Relaxed structures: P63/mmc Hf(0001) on P-3m1 CaO2H2(0001)

4 cells of Hf(0001) on 3 of CaO2H2(0001), with [2-1-10] along [1-100]; the film is strained by −2.8% and −2.8% in the plane and +1.1% along its normal. The learned potential PET-MAD placed the film on the substrate, for up to three pairs of terminations. DFT then relaxed up to 6 Å on each side of the interface, with the rest of the substrate held and the rest of the film rigid, and the same atoms of each slab alone.

The interface (Ca12H24Hf20O24), relaxed in r2SCAN+rVV10:
80
Lattice="0 6.1879 0 -5.3589 -3.094 0 0 0 44.8" pbc="T T F"
H -5.351 1.021 7.033
H -1.778 1.021 7.033
H -3.564 4.114 7.033
O -5.355 1.023 7.991
O -1.782 1.023 7.991
O -3.569 4.117 7.991
Ca -3.567 -0.009 9.124
Ca -5.354 3.085 9.124
Ca -1.781 3.085 9.124
O -5.354 -1.039 10.274
O -3.567 2.055 10.274
O -1.781 5.149 10.274
H -3.573 2.052 11.236
H 0 2.052 11.236
H -1.786 5.146 11.236
H -3.575 -2.063 11.815
H -1.788 1.031 11.815
H -0.002 4.125 11.815
O -3.573 -2.063 12.777
O -1.786 1.031 12.777
O 0 4.125 12.777
Ca -3.573 0 13.926
Ca 0 0 13.926
Ca -1.786 3.094 13.926
O -1.786 -1.031 15.075
O -3.573 2.063 15.075
O 0 2.063 15.075
H -1.786 -1.031 16.042
H -3.573 2.063 16.042
H 0 2.063 16.042
H -3.573 -2.063 16.539
H -1.786 1.031 16.539
H 0 4.125 16.539
O -3.573 -2.063 17.506
O -1.786 1.031 17.506
O 0 4.125 17.506
Ca -3.573 0 18.655
Ca 0 0 18.655
Ca -1.786 3.094 18.655
O -1.786 -1.031 19.804
O -3.573 2.063 19.804
O 0 2.063 19.804
H -0.166 1.997 20.752
H -3.557 2.187 20.76
H -1.702 5.072 20.76
H -3.726 -1.807 21.329
H -5.093 0.907 21.332
H -1.862 0.861 21.341
O -3.612 -1.993 22.268
O -5.264 0.985 22.277
O -1.748 1.001 22.288
Ca -1.793 3.142 23.242
Ca -5.305 3.044 23.432
Ca -3.537 -0.003 23.581
O -3.44 2.111 24.427
O -1.714 5.099 24.418
O -0.135 1.93 24.937
H -1.069 1.694 25.171
H -3.47 2.158 25.407
H -1.692 5.027 25.396
Hf -5.168 -1.122 27.079
Hf -2.518 0.437 27.787
Hf -5.123 1.957 27.773
Hf -2.525 3.467 27.777
Hf -3.417 -1.146 30.115
Hf -0.682 0.435 30.104
Hf -0.688 3.47 30.102
Hf -3.387 1.944 30.257
Hf -5.167 -1.141 32.76
Hf -2.487 0.406 32.76
Hf -5.167 1.953 32.76
Hf -2.487 3.5 32.76
Hf -3.383 -1.148 35.343
Hf -0.704 0.399 35.343
Hf -3.383 1.946 35.343
Hf -0.704 3.493 35.343
Hf -5.175 -1.159 37.802
Hf -2.495 0.388 37.802
Hf -5.175 1.935 37.802
Hf -2.495 3.482 37.802

The strained slab of P63/mmc Hf(0001) alone (Hf20), relaxed in r2SCAN+rVV10:
20
Lattice="0 6.1879 0 -5.3589 -3.094 0 0 0 24" pbc="T T F"
Hf -5.138 -1.161 6.977
Hf -2.459 0.386 6.977
Hf -5.138 1.933 6.977
Hf -2.458 3.48 6.977
Hf -3.351 -1.156 9.375
Hf -0.672 0.391 9.375
Hf -3.351 1.938 9.376
Hf -0.672 3.485 9.376
Hf -5.136 -1.154 12.001
Hf -2.457 0.393 12.001
Hf -5.136 1.94 12.001
Hf -2.457 3.487 12.001
Hf -3.353 -1.16 14.584
Hf -0.673 0.387 14.584
Hf -3.353 1.934 14.584
Hf -0.673 3.481 14.584
Hf -5.145 -1.171 17.042
Hf -2.465 0.375 17.042
Hf -5.145 1.923 17.042
Hf -2.465 3.47 17.042
